Relaxed structures from a DFT study of these cases:
- an O vacancy near the interface of amorphous SiO2 on amorphous InGaZnO4
- an O vacancy with added 2 H near the interface of amorphous SiO2 on amorphous InGaZnO4

They can include metastable forms and reference structures, such as a clean host or a free molecule. Learned potentials proposed many of the starting structures, and made any amorphous part.

A periodic cell (Ga20H2In20O149Si35Zn20, charge +2), relaxed in r2SCAN:
246
Lattice="11 0 0 0 11 0 0 0 26.3236" pbc="T T T"
O 6.888 4.553 0.002
Si 9.329 10.1 0.107
O 4.752 10.295 0.113
O 7.637 9.971 0.203
O 6.74 1.907 0.449
O 9.778 0.566 0.462
O 1.568 7.497 0.526
Zn 8.869 2.168 0.594
O 4.661 3.76 0.605
Zn 0.469 5.812 0.55
Ga 6.298 0.166 0.741
O 2.183 2.514 0.759
In 5.41 5.811 0.915
O 2.103 10.417 0.857
O 9.564 6.066 0.976
O 6.61 7.51 1.172
O 10.027 9.066 1.185
In 8.615 7.605 1.848
Ga 0.942 8.775 1.866
Zn 3.046 3.89 1.977
O 9.114 3.3 2.146
In 1.958 1.024 2.227
O 1.122 4.779 2.181
O 6.089 10.809 2.521
O 4.338 5.44 2.708
Zn 4.676 9.391 2.687
Ga 10.755 3.651 2.837
O 2.802 8.473 2.824
O 0.044 7.552 3.118
O 6.033 2.875 3.204
O 0.776 10.263 3.197
O 0.519 2.065 3.335
Zn 7.899 2.553 3.388
O 3.561 10.951 3.395
O 3.202 2.569 3.486
O 8.174 8.555 3.644
Ga 5.587 4.547 3.802
Zn 0.884 5.966 3.832
Zn 3.72 7.017 3.768
Zn 7.53 10.346 3.799
O 7.058 5.65 3.917
In 5.101 1.224 4.048
Ga 2.312 9.803 4.137
O 8.611 0.927 4.16
O 5.177 8.266 4.327
O 10.438 4.593 4.478
In 10.69 0.648 4.629
Zn 6.887 7.429 4.842
In 9.966 8.236 4.772
O 2.45 6.186 4.989
Ga 2.611 2.214 5.199
O 6.343 10.944 5.302
In 8.468 4.954 5.353
O 1.751 0.603 5.469
O 4.825 4.628 5.493
O 7.347 3.192 5.605
O 2.538 9.021 5.738
O 10.079 10.003 5.776
O 8.608 6.966 5.868
O 4.3 1.89 5.978
Zn 5.208 9.404 5.958
O 0.158 7.127 6.141
Zn 10.944 3.732 6.246
In 8.005 1.238 6.287
O 10.178 1.94 6.253
Ga 3.208 5.009 6.298
O 1.951 3.562 6.359
Ga 1.876 7.512 6.521
Ga 5.718 3.508 6.733
O 6.289 8.009 7.041
O 9.538 4.802 7.297
In 2.119 10.54 7.281
O 2.849 6.309 7.546
Ga 9.935 6.706 7.488
O 4.271 10.178 7.479
O 6.233 1.854 7.608
Ga 4.629 0.958 7.74
O 6.683 4.892 7.712
Zn 10.011 9.954 7.705
O 7.97 10.738 7.899
O 4.138 3.956 7.963
Ga 7.501 8.93 8.056
Zn 10.555 1.772 8.241
H 4.149 8.249 8.229
O 1.642 8.687 8.243
O 9.22 8.251 8.286
O 0.399 0.058 8.413
O 2.882 1.328 8.437
O 8.681 2.224 8.406
Zn 5.858 6.547 8.374
Ga 2.503 3.142 8.457
Ga 8.065 3.971 8.582
O 0.68 3.333 8.847
O 0.263 6.3 8.85
O 4.34 7.803 9.073
Ga 7.186 1.201 9.226
In 2.171 7.037 9.448
Ga 10.749 4.751 9.635
O 5.201 0.624 9.685
Zn 5.101 3.878 9.824
O 6.904 8.876 9.825
O 6.823 3.112 9.888
O 8.91 4.982 9.899
Zn 0.994 9.714 9.963
In 4.942 9.583 10.107
O 3.272 3.281 10.327
O 6.061 5.919 10.47
In 3.257 1.187 10.813
H 3.364 6.118 10.762
O 2.947 10.13 10.811
O 10.386 10.343 10.819
O 7.785 0.548 10.863
O 1.387 8.072 11.149
In 8.484 9.503 11.079
Ga 7.847 5.787 11.223
O 0.488 4.985 11.33
O 9.721 2.561 11.373
Zn 1.942 3.737 11.638
Ga 4.73 6.521 11.627
Ga 10.554 0.955 11.732
O 8.867 7.261 11.697
O 1.292 1.732 11.797
In 7.677 2.507 11.773
O 4.787 8.37 12.017
O 5.652 2.451 12.312
In 0.201 6.879 12.392
Zn 10.316 3.907 12.622
O 7.605 4.545 12.562
In 2.665 8.987 12.761
O 3.527 1.072 12.958
O 7.626 9.407 13.015
O 4.516 5.465 13.127
O 9.879 0.096 13.312
O 2.227 6.792 13.355
O 5.859 0.042 13.504
Si 5.031 1.447 13.468
O 2.317 4.061 13.5
Zn 8.54 7.784 13.637
O 10.446 8.437 13.609
Ga 5.764 9.113 13.571
O 10.197 5.542 13.67
O 1.329 10.322 13.724
Zn 7.843 0.17 13.86
Si 3.026 5.474 13.924
In 1.8 1.836 13.988
O 8.124 2.084 14.031
In 6.043 4.024 13.984
O 10.78 2.646 14.056
Si 10.787 9.953 14.075
O 6.499 7.555 14.326
O 4.033 9.167 14.471
O 5.068 2.37 14.766
Si 9.422 2.526 14.951
Si 9.725 5.449 15.221
O 8.59 6.639 15.39
O 9.054 4.013 15.497
O 3.356 5.567 15.495
O 6.363 5.168 15.581
Si 6.917 6.641 15.613
O 10.301 10.044 15.629
O 2.039 1.972 15.953
Si 4.01 9.647 16.06
O 9.7 1.545 16.193
O 10.988 5.684 16.163
O 5.362 10.525 16.201
O 2.702 10.488 16.446
O 7.85 10.776 16.372
Si 9.458 0.004 16.622
Si 3.531 5.05 17.032
O 6.569 7.364 17.001
Si 2.415 0.958 17.126
O 4.348 3.679 17.055
O 4.159 8.418 17.074
Si 6.464 0.143 17.201
O 6.253 1.734 17.373
O 2.035 4.881 17.643
Si 0.534 5.479 17.67
Si 4.911 2.474 17.948
Si 5.195 7.459 17.87
O 3.738 1.357 17.99
O 4.396 6.066 17.956
O 9.854 10.737 18.147
O 1.207 0.862 18.189
O 0.545 6.966 18.304
O 10.529 4.518 18.499
O 6.446 10.462 18.664
Si 10.861 0.669 19.036
O 10.035 2.039 19.275
O 5.697 8.038 19.302
O 5.313 3.041 19.416
O 2.583 8.073 19.607
Si 1.14 7.345 19.747
Si 10.303 3.543 19.775
Si 5.843 9.57 19.874
O 4.319 9.946 20.287
O 3.096 3.949 20.444
O 0.213 10.984 20.442
O 0.15 8.354 20.527
O 1.337 5.985 20.583
O 0.627 3.478 20.684
Si 4.681 3.819 20.673
O 9.085 4.086 20.719
O 5.222 5.342 20.847
Si 3.315 8.816 20.856
Si 1.755 4.526 21.107
O 6.7 9.757 21.224
Si 0.586 9.699 21.333
O 4.051 7.663 21.745
O 2.165 9.585 21.692
O 4.965 3.005 22.04
Si 5 6.39 22.061
Si 8.817 3.944 22.309
O 6.476 6.922 22.413
O 7.54 3.008 22.58
O 1.911 4.666 22.706
O 10.819 9.803 22.73
Si 6.733 10.346 22.758
O 6.055 0.812 22.866
O 8.889 8.018 22.867
Si 6.099 2.408 23.015
O 10.17 3.41 23.015
O 8.536 5.387 23.069
O 8.313 10.582 23.081
Si 7.837 6.864 23.236
O 4.359 5.556 23.327
Si 9.421 9.463 23.413
O 6.066 9.349 23.824
Si 2.914 5.048 23.898
O 5.763 2.851 24.548
Si 10.582 3.429 24.584
O 2.349 6.343 24.721
O 2.977 3.702 24.823
O 7.551 6.919 24.848
O 0.747 2.345 24.856
O 9.687 9.434 25.002
O 2.838 9.092 25.094
O 2.996 0.918 25.175
O 10.915 4.923 25.179
O 9.139 3.169 25.325
Si 2.257 2.372 25.458
In 8.715 5.265 25.621
In 6.174 8.46 25.627
Si 2.757 7.57 25.699
Si 3.155 10.468 25.928
Si 5.958 3.211 26.109
O 4.311 7.271 26.17

A periodic cell (Ga20H2In20O149Si35Zn20, charge +2), relaxed in r2SCAN:
246
Lattice="11 0 0 0 11 0 0 0 26.3236" pbc="T T T"
O 6.899 4.535 0.027
Si 9.313 10.09 0.127
O 4.731 10.282 0.142
O 7.623 9.963 0.23
O 6.731 1.888 0.438
O 9.771 0.559 0.455
Zn 0.467 5.8 0.546
O 1.562 7.485 0.526
Zn 8.853 2.159 0.583
O 4.658 3.747 0.591
Ga 6.28 0.155 0.758
O 2.179 2.511 0.755
In 5.408 5.797 0.908
O 2.072 10.411 0.853
O 9.564 6.045 0.983
O 6.62 7.486 1.165
O 10.016 9.064 1.208
In 8.621 7.584 1.863
Ga 0.929 8.762 1.869
Zn 3.035 3.88 1.978
In 1.932 1.02 2.221
O 9.088 3.263 2.158
O 1.105 4.758 2.175
O 6.076 10.796 2.537
O 4.33 5.413 2.693
Zn 4.655 9.381 2.673
Ga 10.735 3.632 2.826
O 2.776 8.464 2.82
O 0.017 7.535 3.11
O 6.019 2.834 3.201
O 0.755 10.242 3.213
O 0.483 2.038 3.33
Zn 7.887 2.508 3.413
O 3.537 10.951 3.364
O 3.172 2.569 3.499
Zn 3.711 6.997 3.735
O 8.162 8.532 3.656
Ga 5.579 4.512 3.784
Zn 0.866 5.954 3.823
O 7.044 5.623 3.905
Zn 7.471 10.299 3.85
In 5.084 1.192 4.06
Ga 2.306 9.805 4.133
O 8.568 0.876 4.207
O 5.164 8.235 4.296
O 10.425 4.582 4.463
In 10.664 0.617 4.634
Zn 6.867 7.4 4.83
In 9.962 8.23 4.778
O 2.443 6.168 4.957
Ga 2.594 2.2 5.209
In 8.457 4.934 5.338
O 6.266 10.88 5.341
O 1.735 0.585 5.474
O 4.82 4.584 5.474
O 7.348 3.17 5.596
O 2.652 9.037 5.727
O 10.095 9.978 5.812
O 8.608 6.944 5.855
O 4.276 1.841 5.98
Zn 5.097 9.311 5.987
O 0.19 7.116 6.12
O 10.17 1.941 6.231
Zn 10.936 3.726 6.214
In 7.979 1.205 6.323
Ga 3.214 5.015 6.272
O 1.945 3.564 6.377
Ga 1.917 7.535 6.496
Ga 5.736 3.515 6.736
O 6.207 7.945 7.038
O 9.528 4.771 7.283
In 2.104 10.531 7.288
O 2.992 6.379 7.483
Ga 9.953 6.67 7.459
O 6.239 1.865 7.611
O 4.281 10.134 7.601
Ga 4.655 0.947 7.721
O 6.66 4.875 7.745
Zn 9.985 9.906 7.76
O 7.946 10.684 7.912
O 4.136 3.969 7.95
Ga 7.47 8.856 8.012
Zn 10.545 1.744 8.183
O 1.606 8.669 8.178
Zn 5.626 6.521 8.335
O 9.186 8.181 8.265
O 0.383 0.04 8.405
O 2.899 1.321 8.394
O 8.675 2.191 8.405
Ga 2.519 3.137 8.428
Ga 8.069 3.952 8.588
O 0.314 6.211 8.774
O 0.699 3.256 8.912
Ga 7.177 1.19 9.296
In 2.177 7.042 9.384
Ga 10.771 4.716 9.648
O 4.292 7.453 9.587
O 5.242 0.603 9.683
O 6.786 8.839 9.746
Zn 5.157 3.905 9.804
In 4.773 9.508 9.762
O 6.857 3.066 9.927
O 8.937 4.939 9.919
Zn 0.961 9.707 9.974
O 3.321 3.227 10.309
H 0.824 2.072 10.475
O 6.068 5.76 10.486
In 3.222 1.136 10.703
O 2.909 10.087 10.689
O 10.213 10.127 10.679
H 3.154 5.836 10.843
O 7.919 0.589 10.933
In 8.319 9.389 11.044
O 1.074 1.362 11.095
O 1.364 8.024 11.098
Ga 7.828 5.737 11.225
O 0.56 4.988 11.311
O 9.78 2.558 11.405
Ga 4.737 6.712 11.366
Zn 2.433 4.431 11.489
Ga 10.261 0.766 11.554
O 8.764 7.255 11.689
In 7.743 2.595 11.843
O 4.756 8.467 12.055
O 5.691 2.538 12.399
In 0.14 6.912 12.36
Zn 10.639 3.809 12.614
O 7.567 4.583 12.622
In 2.688 8.983 12.702
O 3.364 1.218 12.836
O 4.488 5.704 13.037
O 7.511 9.455 13.007
O 9.867 0.021 13.234
Si 4.889 1.515 13.408
O 2.361 4.283 13.441
O 2.164 6.945 13.434
O 5.753 0.159 13.558
O 10.262 5.48 13.617
Zn 8.447 7.807 13.637
O 10.328 8.389 13.596
Ga 5.707 9.14 13.588
O 1.316 10.158 13.65
Zn 7.811 0.205 13.787
In 5.855 4.176 13.866
Si 3.069 5.705 13.935
O 8.294 2.05 13.995
Si 10.781 9.896 14.019
O 0.033 2.586 14.064
In 2.221 2.348 14.34
O 6.515 7.579 14.372
O 4.04 9.213 14.52
O 4.568 2.536 14.633
Si 9.612 2.475 14.905
Si 9.778 5.419 15.165
O 8.595 6.551 15.353
O 9.213 3.947 15.463
O 6.342 5.129 15.542
O 3.436 5.624 15.496
Si 6.936 6.595 15.608
O 10.302 10.006 15.579
O 0.018 5.727 16.131
Si 4.057 9.701 16.093
O 9.838 1.509 16.164
O 5.417 10.569 16.231
O 1.937 2.065 16.267
O 7.904 10.825 16.411
O 2.771 10.576 16.492
Si 9.526 10.987 16.599
O 6.617 7.295 17.018
O 4.354 3.713 17.081
Si 3.569 5.106 17.052
O 4.226 8.462 17.098
Si 6.519 0.198 17.221
Si 2.462 0.968 17.306
O 6.284 1.798 17.331
O 2.059 4.95 17.611
Si 0.542 5.517 17.644
Si 5.253 7.485 17.883
Si 4.967 2.527 17.976
O 4.423 6.108 17.989
O 3.822 1.388 18.093
O 9.948 10.71 18.118
O 0.537 6.992 18.308
O 1.337 0.742 18.43
O 10.563 4.524 18.467
O 6.48 10.547 18.7
Si 10.878 0.631 19.091
O 10.082 2.034 19.229
O 5.77 8.086 19.299
O 5.407 3.115 19.42
O 2.589 8.104 19.598
Si 10.338 3.539 19.737
Si 1.158 7.353 19.746
Si 5.875 9.615 19.881
O 4.34 9.969 20.274
O 3.133 3.929 20.422
O 1.392 5.978 20.548
O 0.06 10.96 20.536
O 0.171 8.331 20.566
O 0.659 3.476 20.653
Si 4.718 3.85 20.676
O 9.118 4.071 20.687
Si 3.319 8.856 20.843
O 5.213 5.386 20.854
Si 1.791 4.518 21.08
O 6.715 9.78 21.243
Si 0.572 9.686 21.375
O 4.045 7.703 21.746
O 2.169 9.645 21.662
O 4.998 3.027 22.036
Si 4.99 6.428 22.07
Si 8.841 3.944 22.276
O 6.466 6.954 22.424
O 7.572 3 22.554
O 1.935 4.662 22.681
O 10.864 9.736 22.807
Si 6.764 10.36 22.776
O 6.081 0.824 22.879
O 8.887 8.014 22.869
Si 6.13 2.421 23.009
O 10.188 3.42 23
O 8.534 5.387 23.021
O 8.35 10.583 23.087
Si 7.838 6.856 23.226
O 4.357 5.582 23.331
Si 9.431 9.442 23.439
O 6.094 9.372 23.85
Si 2.916 5.047 23.891
O 5.792 2.876 24.536
Si 10.582 3.426 24.573
O 2.341 6.334 24.721
O 2.978 3.696 24.81
O 7.553 6.891 24.839
O 0.748 2.342 24.851
O 9.653 9.394 25.033
O 2.832 9.084 25.098
O 2.994 0.911 25.18
O 10.909 4.919 25.172
O 9.139 3.16 25.312
Si 2.258 2.369 25.453
In 8.714 5.255 25.625
In 6.189 8.445 25.632
Si 2.752 7.561 25.7
Si 3.14 10.46 25.936
Si 5.962 3.203 26.107
O 4.308 7.263 26.17

A periodic cell (Ga20H2In20O149Si35Zn20, charge +2), relaxed in r2SCAN:
246
Lattice="11 0 0 0 11 0 0 0 26.3236" pbc="T T T"
O 6.901 4.545 0.022
Si 9.342 10.105 0.115
O 7.647 9.969 0.199
O 4.73 10.282 0.192
O 6.733 1.898 0.429
O 9.773 0.569 0.5
O 1.581 7.477 0.543
Zn 8.856 2.172 0.618
O 4.663 3.761 0.602
Zn 0.484 5.796 0.553
Ga 6.307 0.16 0.751
O 2.179 2.504 0.764
In 5.436 5.806 0.936
O 2.066 10.401 0.869
O 9.582 6.046 0.997
O 6.645 7.5 1.192
O 10.042 9.06 1.181
In 8.656 7.595 1.881
Ga 0.953 8.772 1.873
Zn 3.06 3.88 1.978
In 1.949 1.022 2.234
O 9.115 3.278 2.187
O 1.137 4.767 2.185
O 6.118 10.809 2.534
Zn 4.681 9.389 2.649
O 4.358 5.421 2.713
Ga 10.768 3.643 2.844
O 2.793 8.466 2.828
O 0.033 7.548 3.121
O 6.054 2.857 3.212
O 0.777 10.248 3.237
O 0.518 2.052 3.356
O 3.566 10.95 3.356
Zn 7.922 2.538 3.459
O 3.204 2.565 3.491
Zn 3.738 7.007 3.749
O 8.207 8.554 3.674
Ga 5.613 4.532 3.804
Zn 0.908 5.975 3.829
O 7.077 5.649 3.922
Zn 7.504 10.319 3.854
In 5.112 1.202 4.039
Ga 2.34 9.807 4.141
O 8.615 0.886 4.225
O 5.196 8.249 4.277
O 10.468 4.605 4.476
In 10.711 0.628 4.663
Zn 6.9 7.425 4.839
In 10.007 8.26 4.802
O 2.475 6.183 4.98
Ga 2.628 2.218 5.209
In 8.51 4.973 5.342
O 6.294 10.895 5.339
O 1.781 0.597 5.492
O 4.846 4.608 5.493
O 7.411 3.205 5.586
O 2.692 9.053 5.739
O 8.65 6.975 5.881
O 10.154 9.996 5.862
O 4.321 1.857 5.957
Zn 5.12 9.319 5.96
O 0.227 7.143 6.15
Zn 10.982 3.746 6.227
In 8.04 1.231 6.32
O 10.222 1.956 6.255
Ga 3.233 5.019 6.309
O 1.977 3.568 6.373
Ga 1.957 7.557 6.513
Ga 5.779 3.535 6.727
O 6.251 7.962 7.017
O 9.571 4.794 7.3
In 2.161 10.567 7.317
O 2.994 6.386 7.514
Ga 9.989 6.696 7.484
O 6.298 1.892 7.573
O 4.333 10.13 7.583
Ga 4.731 0.943 7.662
O 6.684 4.89 7.761
Zn 10.086 9.918 7.816
O 8.002 10.71 7.916
O 4.153 3.974 7.963
Ga 7.517 8.883 7.98
Zn 10.611 1.79 8.215
O 1.647 8.715 8.203
O 9.228 8.215 8.29
O 3.018 1.313 8.417
O 8.731 2.208 8.407
Zn 5.682 6.566 8.352
O 0.454 0.094 8.476
Ga 2.566 3.098 8.5
Ga 8.104 3.962 8.589
O 0.319 6.259 8.832
O 0.749 3.288 8.935
Ga 7.275 1.169 9.259
In 2.181 7.085 9.412
O 5.418 0.534 9.6
O 4.302 7.458 9.597
Zn 5.203 3.982 9.739
Ga 10.796 4.732 9.668
O 6.822 8.803 9.71
In 4.804 9.486 9.727
O 6.874 3.063 9.896
O 8.951 4.955 9.923
Zn 1.082 9.853 10.062
O 3.357 3.221 10.341
O 6.071 5.779 10.479
O 10.271 10.118 10.71
O 3.025 10.239 10.74
O 8.044 0.568 10.915
In 3.747 1.218 10.852
H 3.149 5.842 10.852
In 8.382 9.297 10.999
H 0.962 2.127 11.111
Ga 7.826 5.714 11.223
O 1.438 8.121 11.159
O 0.566 4.998 11.339
O 9.706 2.606 11.404
Ga 4.719 6.698 11.392
Ga 10.079 0.782 11.527
Zn 2.463 4.408 11.546
O 1.049 1.332 11.659
O 8.789 7.205 11.705
In 7.627 2.555 11.838
O 5.533 2.099 12.058
O 4.764 8.454 12.074
In 0.234 6.9 12.401
Zn 10.57 3.853 12.627
O 7.46 4.538 12.601
In 2.717 9.039 12.749
O 7.535 9.389 12.928
O 3.466 1.03 13.013
O 4.5 5.697 13.059
O 9.798 0.031 13.262
O 2.344 4.251 13.434
Si 5.002 1.432 13.466
O 2.177 6.951 13.456
O 10.196 5.519 13.629
Zn 8.477 7.788 13.63
O 10.384 8.408 13.594
Ga 5.717 9.109 13.603
O 5.819 0.043 13.704
O 1.265 10.31 13.726
Zn 7.804 0.131 13.803
In 1.641 1.55 13.911
Si 3.038 5.641 13.932
O 8.131 2.041 13.973
In 5.913 4.3 14.008
Si 10.712 9.922 14.047
O 10.806 2.596 14.077
O 6.55 7.648 14.463
O 3.995 9.173 14.537
O 5.131 2.541 14.595
Si 9.4 2.502 14.913
Si 9.742 5.428 15.186
O 9.046 3.997 15.436
O 8.638 6.636 15.416
O 3.449 5.642 15.491
O 10.233 10.035 15.599
O 6.383 5.248 15.682
Si 6.985 6.704 15.721
O 2.147 1.88 15.817
O 0.011 5.627 16.135
Si 3.981 9.617 16.129
O 9.643 1.528 16.168
O 5.297 10.536 16.302
O 7.808 10.744 16.437
O 2.658 10.419 16.558
Si 9.414 10.992 16.621
O 4.362 3.682 16.999
Si 3.582 5.077 17.021
Si 2.411 0.958 17.091
O 6.654 7.399 17.127
O 4.188 8.365 17.107
Si 6.433 0.14 17.26
O 6.234 1.739 17.38
O 2.078 4.908 17.609
Si 0.558 5.459 17.645
Si 4.894 2.492 17.936
Si 5.236 7.449 17.934
O 3.706 1.392 17.982
O 4.464 6.036 17.992
O 1.157 0.992 18.103
O 9.87 10.738 18.132
O 0.538 6.946 18.286
O 10.577 4.482 18.486
O 6.415 10.49 18.739
Si 10.867 0.695 19.003
O 10.007 2.032 19.304
O 5.284 3.078 19.398
O 5.683 8.044 19.376
O 2.562 8.036 19.63
Si 1.101 7.336 19.741
Si 10.319 3.537 19.779
Si 5.81 9.581 19.934
O 4.276 9.934 20.332
O 3.099 4.034 20.448
O 0.303 10.99 20.375
O 0.11 8.369 20.489
O 1.25 5.984 20.604
O 0.645 3.455 20.691
Si 4.68 3.85 20.67
O 9.11 4.109 20.718
O 5.27 5.351 20.871
Si 3.285 8.782 20.885
Si 1.737 4.542 21.12
Si 0.567 9.704 21.302
O 6.661 9.765 21.286
O 2.124 9.529 21.725
O 4.031 7.637 21.774
O 4.95 3.007 22.023
Si 5.007 6.386 22.088
Si 8.817 3.953 22.302
O 6.466 6.949 22.465
O 7.53 3.024 22.555
O 1.901 4.676 22.719
O 10.757 9.867 22.667
Si 6.691 10.362 22.812
O 6.027 0.834 22.896
O 8.885 8.039 22.885
Si 6.089 2.432 23.007
O 10.157 3.403 23.022
O 8.539 5.397 23.063
O 8.268 10.595 23.144
O 4.365 5.531 23.338
Si 7.847 6.871 23.253
Si 9.405 9.492 23.419
Si 2.918 5.029 23.909
O 6.01 9.381 23.884
O 5.767 2.894 24.537
Si 10.577 3.416 24.59
O 2.975 3.672 24.818
O 2.369 6.319 24.751
O 0.741 2.327 24.859
O 7.579 6.919 24.868
O 9.726 9.469 25
O 2.848 9.074 25.12
O 2.993 0.895 25.197
O 10.918 4.909 25.183
O 9.139 3.16 25.341
Si 2.251 2.352 25.463
In 8.727 5.259 25.64
Si 2.774 7.551 25.723
In 6.196 8.444 25.654
Si 3.146 10.449 25.959
Si 5.958 3.214 26.106
O 4.329 7.263 26.198

A periodic cell (Ga20H2In20O149Si35Zn20, charge +3, net moment 1 μB), relaxed in r2SCAN:
246
Lattice="11 0 0 0 11 0 0 0 26.3236" pbc="T T T"
O 6.911 4.539 0.01
Si 9.319 10.094 0.099
O 7.633 9.972 0.179
O 4.72 10.27 0.21
O 6.741 1.896 0.431
O 9.747 0.564 0.514
O 1.573 7.471 0.544
Zn 8.844 2.175 0.644
O 4.673 3.761 0.606
Zn 0.485 5.792 0.553
Ga 6.297 0.16 0.748
O 2.192 2.503 0.765
In 5.441 5.802 0.932
O 2.052 10.394 0.869
O 9.573 6.023 0.993
O 6.651 7.495 1.187
O 10.025 9.064 1.173
In 8.655 7.581 1.888
Ga 0.964 8.77 1.875
Zn 3.065 3.88 1.979
In 1.955 1.021 2.234
O 9.106 3.261 2.212
O 1.131 4.767 2.184
O 6.121 10.811 2.533
Zn 4.68 9.388 2.636
O 4.358 5.423 2.71
O 2.79 8.464 2.829
Ga 10.774 3.647 2.855
O 0.017 7.544 3.107
O 6.045 2.862 3.209
O 0.774 10.238 3.244
O 0.491 2.034 3.325
O 3.567 10.948 3.35
O 3.186 2.563 3.494
Zn 7.907 2.553 3.509
Zn 3.74 7.007 3.748
O 8.207 8.556 3.672
Ga 5.611 4.54 3.804
Zn 0.905 5.982 3.832
Zn 7.503 10.316 3.85
O 7.081 5.651 3.927
In 5.111 1.2 4.033
Ga 2.343 9.808 4.144
O 8.61 0.887 4.226
O 5.198 8.253 4.273
O 10.467 4.604 4.48
In 10.715 0.624 4.665
Zn 6.901 7.428 4.846
In 10.009 8.266 4.8
O 2.475 6.185 4.977
Ga 2.638 2.217 5.222
O 6.301 10.89 5.332
In 8.508 4.981 5.361
O 1.782 0.597 5.49
O 4.847 4.603 5.492
O 7.422 3.196 5.57
O 2.703 9.055 5.741
O 8.654 6.984 5.883
O 10.135 10.003 5.863
O 4.33 1.851 5.955
Zn 5.114 9.311 5.959
O 0.231 7.154 6.148
Zn 10.987 3.752 6.236
In 8.049 1.225 6.331
O 10.226 1.957 6.256
Ga 3.235 5.022 6.307
O 1.982 3.568 6.379
Ga 1.963 7.56 6.516
Ga 5.779 3.534 6.728
O 6.254 7.959 7.013
O 9.58 4.798 7.302
In 2.171 10.568 7.319
O 3.001 6.389 7.513
Ga 9.998 6.702 7.487
O 6.307 1.893 7.568
O 4.345 10.131 7.579
Ga 4.74 0.944 7.668
O 6.701 4.89 7.741
Zn 10.088 9.918 7.819
O 8.002 10.711 7.922
O 4.162 3.973 7.965
Ga 7.519 8.881 7.979
Zn 10.618 1.792 8.217
O 1.653 8.718 8.206
O 9.231 8.218 8.294
O 3.023 1.313 8.412
O 8.739 2.209 8.409
Zn 5.685 6.56 8.351
O 0.458 0.096 8.474
Ga 2.571 3.099 8.5
Ga 8.106 3.962 8.593
O 0.326 6.26 8.83
O 0.752 3.289 8.935
Ga 7.279 1.166 9.263
In 2.188 7.082 9.413
O 5.421 0.534 9.598
O 4.307 7.457 9.598
Zn 5.202 3.976 9.75
Ga 10.799 4.735 9.668
O 6.826 8.803 9.71
In 4.809 9.484 9.731
O 6.877 3.061 9.894
O 8.953 4.957 9.923
Zn 1.085 9.846 10.059
O 3.358 3.217 10.341
O 6.072 5.775 10.471
O 10.275 10.125 10.701
O 3.025 10.239 10.735
H 3.144 5.836 10.84
O 8.049 0.568 10.92
In 3.747 1.215 10.852
In 8.39 9.29 10.995
H 0.965 2.132 11.111
Ga 7.825 5.714 11.223
O 1.437 8.124 11.158
O 0.563 4.998 11.341
O 9.709 2.609 11.409
Ga 4.724 6.698 11.39
Ga 10.08 0.785 11.523
Zn 2.463 4.41 11.543
O 1.052 1.336 11.656
O 8.785 7.207 11.707
In 7.628 2.56 11.841
O 5.535 2.092 12.054
O 4.766 8.456 12.072
In 0.237 6.899 12.404
Zn 10.573 3.856 12.634
O 7.455 4.54 12.601
In 2.717 9.038 12.75
O 7.54 9.389 12.929
O 3.47 1.022 13.017
O 4.496 5.693 13.05
O 9.795 0.029 13.255
O 2.339 4.248 13.431
Si 5.005 1.43 13.465
O 2.178 6.95 13.453
O 10.195 5.521 13.631
Zn 8.479 7.785 13.634
O 10.383 8.41 13.589
Ga 5.715 9.107 13.604
O 5.828 0.041 13.703
O 1.262 10.315 13.723
Zn 7.809 0.132 13.792
In 1.639 1.549 13.897
Si 3.036 5.638 13.929
O 8.132 2.038 13.973
In 5.91 4.306 14.013
Si 10.71 9.922 14.047
O 10.807 2.594 14.081
O 6.553 7.642 14.45
O 3.996 9.175 14.535
O 5.13 2.541 14.591
Si 9.398 2.503 14.917
Si 9.74 5.429 15.19
O 9.041 3.998 15.432
O 8.636 6.64 15.416
O 3.452 5.638 15.485
O 10.229 10.037 15.596
O 6.382 5.252 15.685
Si 6.983 6.708 15.721
O 2.153 1.89 15.812
O 0.007 5.627 16.139
Si 3.981 9.621 16.128
O 9.643 1.529 16.169
O 5.295 10.539 16.3
O 7.806 10.744 16.435
O 2.656 10.434 16.542
Si 9.411 10.992 16.622
O 4.364 3.683 16.996
Si 3.58 5.077 17.018
Si 2.414 0.963 17.095
O 6.641 7.417 17.115
O 4.173 8.373 17.111
Si 6.433 0.141 17.26
O 6.234 1.741 17.379
O 2.075 4.902 17.602
Si 0.558 5.46 17.649
Si 4.899 2.498 17.937
Si 5.226 7.455 17.933
O 3.707 1.397 17.98
O 4.46 6.039 17.986
O 1.147 1.014 18.085
O 9.872 10.74 18.131
O 0.545 6.946 18.289
O 10.577 4.485 18.493
O 6.411 10.491 18.738
Si 10.863 0.703 19
O 10.003 2.037 19.308
O 5.282 3.08 19.4
O 5.677 8.045 19.373
O 2.565 8.034 19.639
Si 1.102 7.337 19.746
Si 10.316 3.542 19.786
Si 5.806 9.582 19.932
O 4.274 9.938 20.334
O 3.092 4.035 20.443
O 0.329 10.998 20.359
O 0.111 8.376 20.487
O 1.244 5.987 20.614
O 0.638 3.457 20.703
Si 4.672 3.853 20.669
O 9.106 4.113 20.728
O 5.261 5.355 20.87
Si 3.286 8.785 20.891
Si 1.734 4.543 21.123
Si 0.572 9.711 21.294
O 6.658 9.758 21.285
O 2.124 9.531 21.732
O 4.036 7.645 21.783
O 4.94 3.014 22.025
Si 5.008 6.39 22.087
Si 8.81 3.949 22.308
O 6.474 6.944 22.457
O 7.521 3.026 22.564
O 10.746 9.891 22.649
O 1.905 4.669 22.724
Si 6.677 10.36 22.808
O 6.014 0.832 22.886
O 8.894 8.038 22.88
Si 6.077 2.429 23.003
O 10.143 3.384 23.035
O 8.544 5.391 23.089
O 8.252 10.592 23.149
Si 7.851 6.875 23.248
O 4.37 5.538 23.345
Si 9.402 9.499 23.403
Si 2.927 5.024 23.909
O 5.992 9.382 23.882
O 5.761 2.881 24.539
Si 10.59 3.399 24.59
O 2.989 3.667 24.818
O 2.365 6.302 24.763
O 0.756 2.321 24.863
O 7.582 6.933 24.865
O 9.732 9.486 24.987
O 2.844 9.065 25.124
O 3.001 0.886 25.204
O 10.909 4.905 25.175
O 9.168 3.146 25.38
Si 2.269 2.347 25.464
In 8.722 5.265 25.61
In 6.183 8.439 25.646
Si 2.771 7.542 25.724
Si 3.139 10.438 25.962
Si 5.962 3.211 26.101
O 4.326 7.258 26.203
